Relaxed structures: Sn(100) on Sc2O3(110) (bixbyite structure)

The metal film is strained to fit the substrate, and the learned potential PET-MAD placed it. DFT then relaxed the substrate's upper half and the film's two nearest planes, with the rest of the film rigid.

The strained film alone (56 Sn atoms), relaxed in r2SCAN+rVV10:
56
Lattice="8.4983 0 0 2.8328 16.0246 0 0 0 34.9383" pbc="T T F"
Sn 4.983 3.701 20.277
Sn 2.592 6.105 20.53
Sn 8.777 8.207 20.503
Sn 6.659 10.553 20.536
Sn 8.814 4.065 20.575
Sn 4.305 12.563 20.631
Sn 10.898 15.014 20.571
Sn 5.89 15.096 20.578
Sn 4.299 8.595 20.723
Sn 8.436 13.204 20.675
Sn 6.43 6.317 20.774
Sn 1.944 10.736 20.79
Sn 2.613 2.054 20.914
Sn 7.118 1.704 21.379
Sn 4.685 3.41 23.255
Sn 7.086 13.804 23.336
Sn 2.239 0.074 23.409
Sn 0.852 2.829 23.386
Sn 7.31 5.111 23.424
Sn 8.92 7.767 23.435
Sn 6.804 10.015 23.443
Sn 2.562 5.563 23.459
Sn 5.148 7.37 23.478
Sn 2.949 9.48 23.458
Sn 9.363 11.812 23.494
Sn 4.522 12.157 23.535
Sn 10.931 14.476 23.472
Sn 5.573 0.548 23.655
Sn 6.009 1.469 26.422
Sn 1.254 2.042 26.422
Sn 3.985 3.759 26.422
Sn 7.729 4.331 26.422
Sn 1.962 6.048 26.422
Sn 5.705 6.62 26.422
Sn 8.437 8.337 26.422
Sn 3.682 8.909 26.422
Sn 6.413 10.626 26.422
Sn 10.157 11.199 26.422
Sn 4.39 12.915 26.422
Sn 8.133 13.488 26.422
Sn 10.865 15.205 26.422
Sn 6.11 15.777 26.422
Sn 2.771 0.325 29.356
Sn 6.514 0.897 29.356
Sn 0.748 2.614 29.356
Sn 4.491 3.186 29.356
Sn 7.223 4.903 29.356
Sn 2.468 5.475 29.356
Sn 5.199 7.192 29.356
Sn 8.943 7.765 29.356
Sn 3.176 9.482 29.356
Sn 6.919 10.054 29.356
Sn 9.651 11.771 29.356
Sn 4.896 12.343 29.356
Sn 7.627 14.06 29.356
Sn 2.872 14.632 29.356

The substrate's slab alone (96 O and 64 Sc atoms), relaxed in r2SCAN+rVV10:
160
Lattice="8.4983 0 0 2.8328 16.0246 0 0 0 34.9383" pbc="T T F"
O 5.356 1.201 5.5
O 4.779 6.732 5.508
O 2.523 9.213 5.5
O 10.444 14.744 5.508
Sc 1.056 5.086 5.617
O 8.932 7.026 5.58
Sc 6.721 13.098 5.617
O 6.099 15.039 5.58
O 2.112 3.327 5.669
O 7.778 11.339 5.669
Sc 4.031 2.662 5.793
O 7.66 4.728 5.83
Sc 6.845 6.725 5.796
Sc 9.697 10.675 5.793
O 4.827 12.741 5.83
Sc 4.013 14.737 5.796
O 0.856 0.672 5.874
O 6.522 8.684 5.874
Sc 7.277 0.722 5.96
Sc 4.444 8.734 5.96
O 4.845 3.979 7
Sc 1.595 7.855 7.01
O 10.511 11.991 7
Sc 7.261 15.867 7.01
Sc 1.361 2.012 7.245
O 2.139 5.746 7.156
Sc 7.027 10.024 7.245
O 7.804 13.758 7.156
O 7.809 2.316 7.304
Sc 4.238 5.977 7.326
O 4.976 10.328 7.304
Sc 9.903 13.989 7.326
O 3.474 1.665 7.42
O 9.14 9.677 7.42
Sc 6.873 4.112 7.621
Sc 4.04 12.124 7.621
O 6.303 6.198 7.683
O 3.655 7.965 7.674
O 3.47 14.211 7.683
O 9.321 15.977 7.674
O 0.818 0.731 8.933
Sc 4.021 3.147 8.887
O 9.319 7.304 8.915
O 6.483 8.743 8.933
Sc 9.687 11.159 8.887
O 6.487 15.316 8.915
O 1.894 3.238 8.996
O 7.559 11.25 8.996
Sc 7.296 1.279 9.107
Sc 1.614 5.287 9.134
Sc 4.463 9.291 9.107
Sc 7.28 13.3 9.134
O 8.089 4.862 9.195
O 5.256 12.874 9.195
O 6.062 3.002 9.269
O 3.776 5.174 9.267
O 3.229 11.015 9.269
O 9.441 13.187 9.267
Sc 7.292 6.878 9.362
Sc 4.459 14.89 9.362
O 6.336 0.096 10.507
O 3.503 8.108 10.507
Sc 1.61 1.864 10.559
O 3.761 2.042 10.587
Sc 7.275 9.876 10.559
O 9.427 10.054 10.587
Sc 7.076 4.009 10.836
O 6.078 5.863 10.77
Sc 1.416 8.01 10.808
Sc 4.243 12.021 10.836
O 3.245 13.876 10.77
Sc 7.081 16.023 10.808
O 8.086 2.149 10.91
O 5.253 10.161 10.91
O 1.897 5.97 11.083
Sc 4.046 6.153 11.085
O 7.563 13.982 11.083
Sc 9.712 14.165 11.085
O 7.829 7.912 11.157
O 4.996 15.925 11.157
Sc 6.876 1.147 12.319
Sc 4.043 9.16 12.319
O 1.894 2.821 12.402
O 8.089 4.99 12.41
O 7.56 10.833 12.402
O 5.256 13.002 12.41
O 6.07 3.14 12.473
O 3.237 11.152 12.473
Sc 4.039 2.721 12.59
Sc 6.878 6.715 12.57
Sc 9.705 10.733 12.59
Sc 4.045 14.728 12.57
O 4.844 0.722 12.72
O 3.76 4.774 12.662
O 4.843 7.283 12.732
O 2.011 8.734 12.72
O 9.425 12.787 12.662
O 10.509 15.296 12.732
Sc 1.614 4.873 12.848
Sc 7.28 12.886 12.848
O 7.821 1.776 14.045
O 7.697 7.995 13.977
O 4.988 9.788 14.045
O 4.864 16.008 13.977
Sc 7.284 3.85 14.051
Sc 4.451 11.862 14.051
Sc 1.414 2.002 14.259
Sc 4.239 6.008 14.293
O 2.166 6.34 14.259
Sc 7.079 10.014 14.259
Sc 9.905 14.021 14.293
O 7.831 14.352 14.259
O 6.326 5.66 14.366
O 3.494 13.672 14.366
Sc 4.029 0.152 14.513
Sc 9.694 8.164 14.513
O 3.49 2.231 14.574
O 9.155 10.243 14.574
O 0.822 4.009 14.651
O 6.487 12.021 14.651
Sc 6.846 7.106 15.805
Sc 4.013 15.118 15.805
O 6.454 3.248 15.867
O 3.641 4.715 15.919
O 4.737 7.242 15.9
O 3.621 11.261 15.867
O 9.306 12.728 15.919
O 10.403 15.254 15.9
O 0.93 1.198 16.133
Sc 7.281 1.267 16.063
Sc 1.636 5.294 16.142
O 6.595 9.21 16.133
Sc 4.449 9.279 16.063
Sc 7.302 13.306 16.142
O 5.215 0.88 16.156
O 8.916 7.011 16.218
O 2.382 8.893 16.156
O 6.083 15.023 16.218
Sc 4.385 2.84 16.459
Sc 10.05 10.852 16.459
O 9.204 4.085 17.477
Sc 4.487 5.781 17.463
O 6.58 5.99 17.459
O 6.372 12.097 17.477
Sc 10.152 13.793 17.463
O 3.748 14.003 17.459
Sc 7.033 3.984 17.646
Sc 9.903 7.987 17.61
Sc 4.2 11.997 17.646
Sc 7.07 15.999 17.61
O 3.154 1.708 17.816
Sc 1.152 2.216 17.805
O 2.604 6.429 17.837
O 8.82 9.72 17.816
Sc 6.817 10.229 17.805
O 8.27 14.441 17.837
O 7.653 1.958 17.983
O 4.82 9.97 17.983
O 5.056 3.921 18.064
O 2.224 11.934 18.064

The strained film alone (56 Sn atoms), relaxed in r2SCAN+rVV10:
56
Lattice="8.4983 0 0 2.8328 16.0246 0 0 0 34.9383" pbc="T T F"
Sn 3.487 0.36 20.413
Sn 7.669 0.393 20.415
Sn 1.463 2.649 20.413
Sn 5.645 2.682 20.415
Sn 7.938 4.938 20.413
Sn 3.622 4.971 20.415
Sn 5.915 7.227 20.413
Sn 1.599 7.26 20.415
Sn 3.891 9.516 20.413
Sn 8.074 9.55 20.415
Sn 6.05 11.839 20.415
Sn 10.366 11.806 20.413
Sn 4.027 14.128 20.415
Sn 8.343 14.095 20.413
Sn 2.536 1.409 23.165
Sn 6.602 1.628 23.167
Sn 9.011 3.698 23.165
Sn 4.579 3.917 23.167
Sn 6.988 5.987 23.165
Sn 2.555 6.206 23.167
Sn 4.964 8.276 23.165
Sn 9.03 8.495 23.167
Sn 2.941 10.566 23.165
Sn 7.007 10.784 23.167
Sn 9.416 12.855 23.165
Sn 4.983 13.074 23.167
Sn 7.392 15.144 23.165
Sn 2.96 15.363 23.167
Sn 7.959 0.092 26.13
Sn 3.204 0.664 26.13
Sn 5.935 2.381 26.13
Sn 1.18 2.954 26.13
Sn 3.912 4.67 26.13
Sn 7.655 5.243 26.13
Sn 1.889 6.96 26.13
Sn 5.632 7.532 26.13
Sn 8.364 9.249 26.13
Sn 3.609 9.821 26.13
Sn 6.34 11.538 26.13
Sn 10.084 12.111 26.13
Sn 4.317 13.827 26.13
Sn 8.06 14.4 26.13
Sn 2.698 1.237 29.064
Sn 6.441 1.809 29.064
Sn 0.675 3.526 29.064
Sn 4.418 4.098 29.064
Sn 7.149 5.815 29.064
Sn 2.394 6.387 29.064
Sn 5.126 8.104 29.064
Sn 8.869 8.677 29.064
Sn 3.103 10.393 29.064
Sn 6.846 10.966 29.064
Sn 9.578 12.683 29.064
Sn 4.823 13.255 29.064
Sn 7.554 14.972 29.064
Sn 2.799 15.544 29.064
